Relaxed structures from a DFT study of interstitial H in amorphous In-Zn oxide (In:Zn = 1:2)

They can include metastable forms and reference structures, such as a clean host or a free molecule. Learned potentials proposed many of the starting structures, and made any amorphous part.

A periodic cell (HIn24O84Zn48, charge -1), relaxed in r2SCAN:
157
Lattice="12.5277 0 0 0 12.5277 0 0 0 12.5277" pbc="T T T"
Zn 10.285 2.409 0.08
In 5.277 1.025 0.297
O 1.948 6.648 0.295
O 5.588 3.24 0.44
Zn 4.637 7.748 0.411
O 10.732 11.731 0.417
O 9.218 6.576 0.494
O 6.615 8.446 0.489
O 7.363 1.107 0.781
O 1.304 12.408 0.754
O 9.075 3.797 0.94
O 11.528 9.068 0.937
In 2.819 2.786 1.188
O 7.983 10.843 1.172
Zn 5.153 5.053 1.34
Zn 12.108 0.233 1.433
O 11.079 1.815 1.79
In 7.262 3.123 1.755
In 0.95 9.562 1.751
O 0.016 5.221 1.916
O 2.992 10.384 1.915
Zn 10.432 10.499 1.939
O 4.001 1.141 2.062
Zn 12.277 3.325 2.092
O 3.513 4.501 2.219
Zn 8.838 5.63 2.151
Zn 7.658 9.113 2.164
O 6.861 5.362 2.262
O 4.201 7.333 2.272
Zn 2.521 12.323 2.276
In 2.174 6.223 2.355
In 7.904 0.04 2.49
O 1.305 2.233 2.457
O 12.279 11.032 2.694
O 1.733 8.209 3.143
O 9.395 9.383 3.114
Zn 3.667 8.997 3.192
O 8.42 2.124 3.29
Zn 5.779 6.708 3.333
O 6.103 12.187 3.308
O 9.702 12.203 3.427
O 5.907 3.043 3.546
O 6.669 8.361 3.588
O 9.887 5.949 3.696
Zn 10.295 7.939 3.931
In 4.894 1.259 4.012
In 10.384 1.655 3.976
Zn 4.256 4.12 4.006
In 12 5.46 4.043
O 11.849 3.233 4.175
O 1.614 5.388 4.231
O 1.921 12.499 4.177
In 1.194 2.001 4.525
Zn 9.243 10.751 4.626
Zn 5.858 10.924 4.731
In 12.513 11.343 4.694
O 11.94 7.486 4.779
O 3.35 2.58 4.88
O 4.598 5.847 4.9
O 4.296 9.702 4.884
In 7.626 3.066 4.982
Zn 1.11 8.33 5.03
O 11.789 0.666 5.337
Zn 7.457 8.692 5.277
O 7.555 5.079 5.476
O 9.215 7.999 5.64
O 7.581 10.658 5.623
O 4.763 12.444 5.628
O 1.288 10.126 5.68
In 2.977 11.378 5.697
Zn 2.627 5.699 5.803
O 10.767 10.582 5.83
O 9.538 2.565 5.893
In 9.337 5.958 5.981
O 11.254 5.211 6.128
O 6.322 2.209 6.257
Zn 11.512 3.304 6.376
O 0.933 2.712 6.509
In 5.959 5.966 6.452
O 1.629 7.198 6.618
O 6.383 7.986 6.741
Zn 4.576 8.815 6.695
Zn 10.134 9.086 6.937
Zn 10.97 12.173 6.947
In 3.042 2.557 6.974
Zn 12.316 6.623 6.995
Zn 5.778 0.558 7.159
O 2.283 0.442 7.269
O 3.077 4.679 7.406
O 3.601 10.32 7.464
Zn 9.324 2.006 7.786
In 7.683 11.464 7.809
Zn 6.211 3.093 7.989
O 8.821 6.436 8.045
O 11.44 8.17 8.064
O 0.014 11.694 8.139
O 9.619 0.096 8.239
O 4.617 1.918 8.207
O 8.711 9.679 8.211
In 0.566 1.348 8.264
O 11.257 2.48 8.26
O 6.084 5.018 8.252
O 4.226 7.548 8.269
Zn 2.29 7.814 8.31
Zn 7.623 7.999 8.361
H 4.768 10.534 8.465
In 2.098 11.189 8.58
O 12.279 5.396 8.693
Zn 1.569 4.806 8.82
O 7.947 2.859 8.91
Zn 4.22 5.6 8.868
Zn 12.102 9.84 8.868
Zn 8.062 4.939 9.138
O 5.426 10.459 9.223
O 1.812 2.846 9.297
O 1.422 9.242 9.325
Zn 11.293 3.849 9.624
In 10.785 6.79 9.556
Zn 4.885 8.582 9.845
O 2.351 6.347 9.885
Zn 10.822 0.17 10.025
In 3.763 2.177 10.09
O 9.85 4.999 10.098
O 6.753 8.185 10.092
Zn 9.252 9.862 10.105
O 3.009 12.271 10.092
Zn 4.982 12.004 10.241
O 4.23 4.194 10.268
O 11.041 10.693 10.268
O 0.176 0.911 10.443
Zn 7.717 1.59 10.409
O 5.834 1.197 10.689
O 9.549 8.074 10.808
O 8.012 11.203 10.818
O 7.454 5.205 11.045
Zn 0.735 2.701 11.109
O 9.49 1.262 11.162
In 1.591 7.97 11.187
O 12.144 6.917 11.304
Zn 5.785 4.42 11.355
Zn 1.779 0.184 11.515
O 3.784 8.739 11.476
O 11.616 3.624 11.645
Zn 3.035 5.353 11.576
In 7.693 7.207 11.638
Zn 9.289 4.83 11.897
O 3.294 1.59 12.016
Zn 11.888 10.43 11.974
In 6.683 10.298 12.085
O 1.766 3.93 12.223
O 4.824 5.976 12.215
O 1.283 9.845 12.161
O 4.957 11.449 12.22
Zn 8.982 12.174 12.249
Zn 0.237 5.341 12.454
Zn 10.725 7.675 12.477
Zn 3.285 10.372 12.483

A periodic cell (HIn24O84Zn48, charge -1), relaxed in HSE06:
157
Lattice="12.5277 0 0 0 12.5277 0 0 0 12.5277" pbc="T T T"
Zn 10.291 2.426 0.075
In 5.272 1.054 0.288
O 1.94 6.649 0.307
O 5.618 3.243 0.43
Zn 4.657 7.738 0.417
O 10.735 11.724 0.428
O 9.196 6.598 0.49
O 6.63 8.464 0.464
O 1.306 12.428 0.744
O 7.341 1.1 0.806
O 9.057 3.799 0.916
O 11.527 9.065 0.944
In 2.802 2.783 1.191
O 7.983 10.853 1.229
Zn 5.151 5.025 1.345
Zn 12.106 0.231 1.43
O 11.085 1.82 1.787
In 7.267 3.117 1.757
In 0.944 9.557 1.75
O 0.015 5.215 1.93
O 2.974 10.384 1.916
Zn 10.443 10.497 1.949
O 3.997 1.148 2.047
Zn 12.289 3.318 2.114
Zn 8.831 5.624 2.14
O 3.508 4.487 2.222
Zn 7.682 9.098 2.176
O 6.855 5.338 2.273
O 4.197 7.336 2.28
Zn 2.512 12.325 2.272
In 2.184 6.224 2.355
In 7.894 0.057 2.512
O 1.317 2.23 2.477
O 12.29 11.027 2.697
O 1.721 8.207 3.13
O 9.416 9.378 3.124
Zn 3.651 9.003 3.194
O 8.43 2.14 3.286
Zn 5.773 6.702 3.33
O 6.101 12.204 3.32
O 9.686 12.222 3.439
O 5.909 3.015 3.55
O 6.687 8.336 3.581
O 9.904 5.944 3.678
Zn 10.298 7.921 3.938
In 4.872 1.253 3.994
In 10.388 1.657 3.972
Zn 4.262 4.104 4.005
In 12.009 5.457 4.045
O 11.858 3.224 4.18
O 1.618 5.416 4.226
O 1.928 12.499 4.184
In 1.196 1.983 4.534
Zn 9.261 10.749 4.623
Zn 5.85 10.94 4.737
In 12.517 11.343 4.687
O 11.94 7.469 4.801
O 3.35 2.574 4.89
O 4.613 5.823 4.912
O 4.295 9.708 4.884
In 7.629 3.042 4.98
Zn 1.109 8.32 5.026
O 11.797 0.656 5.314
Zn 7.459 8.688 5.272
O 7.582 5.051 5.454
O 9.213 7.982 5.639
O 1.294 10.129 5.644
O 7.584 10.652 5.603
O 4.742 12.455 5.614
In 2.974 11.374 5.701
Zn 2.634 5.71 5.805
O 10.778 10.577 5.831
O 9.541 2.543 5.877
In 9.346 5.945 5.963
O 11.251 5.199 6.116
O 6.356 2.198 6.273
Zn 11.516 3.292 6.367
In 6.005 5.95 6.423
O 0.938 2.688 6.508
O 1.627 7.199 6.624
O 6.366 7.966 6.713
Zn 4.567 8.813 6.703
Zn 10.129 9.075 6.933
Zn 10.995 12.166 6.945
In 3.037 2.554 6.973
Zn 12.302 6.632 6.981
Zn 5.759 0.556 7.15
O 2.282 0.447 7.289
O 3.055 4.667 7.405
O 3.589 10.33 7.46
Zn 9.327 1.999 7.774
In 7.695 11.461 7.771
Zn 6.219 3.088 7.988
O 8.793 6.408 7.996
O 11.43 8.173 8.08
O 0.03 11.701 8.148
O 9.622 0.091 8.219
O 4.606 1.93 8.207
O 6.07 5.01 8.214
O 8.7 9.679 8.201
In 0.578 1.354 8.278
O 11.265 2.474 8.257
O 4.21 7.557 8.276
Zn 2.28 7.815 8.322
Zn 7.621 7.982 8.327
H 4.761 10.534 8.483
In 2.106 11.193 8.587
O 12.276 5.407 8.688
Zn 1.567 4.816 8.817
Zn 4.224 5.602 8.836
O 7.957 2.86 8.909
Zn 12.113 9.844 8.884
Zn 8.063 4.95 9.13
O 5.4 10.458 9.243
O 1.813 2.851 9.31
O 1.426 9.252 9.339
Zn 11.274 3.863 9.607
In 10.821 6.798 9.577
O 2.334 6.356 9.9
Zn 4.891 8.582 9.856
Zn 10.824 0.171 10.016
O 6.742 8.118 10.043
In 3.771 2.208 10.087
O 9.852 5.034 10.093
Zn 9.238 9.866 10.094
O 3.001 12.251 10.107
O 4.238 4.212 10.258
O 11.032 10.694 10.272
Zn 4.97 12.004 10.26
O 0.174 0.925 10.436
Zn 7.719 1.588 10.396
O 5.832 1.201 10.689
O 9.56 8.077 10.796
O 8.007 11.169 10.877
O 7.449 5.238 11.03
Zn 0.732 2.724 11.102
O 9.485 1.252 11.167
In 1.601 7.97 11.202
O 12.15 6.928 11.318
Zn 5.786 4.448 11.357
Zn 1.772 0.212 11.505
O 3.785 8.736 11.496
O 11.613 3.631 11.627
Zn 3.032 5.357 11.574
In 7.705 7.24 11.605
Zn 9.261 4.86 11.888
O 3.3 1.62 12.002
Zn 11.879 10.422 11.978
O 1.768 3.931 12.237
O 4.81 5.964 12.238
O 1.274 9.831 12.174
In 6.675 10.357 12.178
O 4.949 11.472 12.245
Zn 8.997 12.172 12.256
Zn 0.246 5.346 12.471
Zn 10.72 7.677 12.481
Zn 3.278 10.368 12.49
